CsInI2 (P-3m1)

CsInI2 was derived from CsTlBr2 (P-3m1; itself a randomly generated crystal) by replacing Br by I, then replacing Tl by In.

PBE: plane-wave DFT (Quantum ESPRESSO), gave the structure
HSE06@PBE: hybrid DFT (GPAW), at the PBE geometry
PET-OMAD-S: machine-learned potential, relaxed for itself
r2SCAN: meta-GGA DFT (GPAW), at the PBE geometry

Computing times, on virtual CPUs of a shared server
Method | k-points | One run
PBE (Quantum ESPRESSO) | 6×6×3 | not given
r2SCAN (GPAW) | 6×6×3 | 2 min on 2 CPUs
HSE06@PBE (GPAW) | 4×4×2 | 44 s on 2 CPUs
PET-OMAD-S | n/a | under 1 s on 1 CPU
One run is the wall time to compute the 4-atom cell from scratch, at fixed geometry with those k-points, plus any analysis of its bands, orbitals and charges, which differs between methods.

The HSE06@PBE k-mesh misses a band edge, which was reached by a step of 0.10 eV along the PBE bands. Spin-orbit coupling is left out of the properties listed below, though the crystal holds I. The formation energy's elemental references include the I2 molecule.

The crystal is trigonal (P-3m1). Its primitive cell in extended XYZ format, in Å:
4
Lattice="2.5856 -4.4784 0 2.5856 4.4784 0 0 0 8.9319" pbc="T T T"
I 2.586 1.493 2.474
I 2.586 -1.493 6.458
Cs 0 0 0
In 0 0 4.466

In has 6 I at 3.59 Å.

Band gap (eV): PBE gives 2.35, HSE06@PBE gives 2.99, r2SCAN gives 2.68
Formation energy (eV/atom): PBE gives −1.104, PET-OMAD-S gives −1.059
Volume per atom (Å³): PBE gives 51.71, PET-OMAD-S gives 46.73
Bulk modulus (GPa): PET-OMAD-S gives 13
Harmonic-mean electron mass (m_e): PBE gives 0.405, r2SCAN gives 0.421
Harmonic-mean hole mass (m_e): PBE gives 1.28, r2SCAN gives 1.30
Shear modulus (GPa): PET-OMAD-S gives 4
Debye temperature from elasticity (K): PET-OMAD-S gives 92

In PBE the gap is indirect; the valence edge is mainly I p and In s; the conduction edge is mainly In p.

At 0 K, PBE in the program GPAW finds no imaginary vibration at the zone centre, though PET-OMAD-S finds a vibration that is very soft or unstable.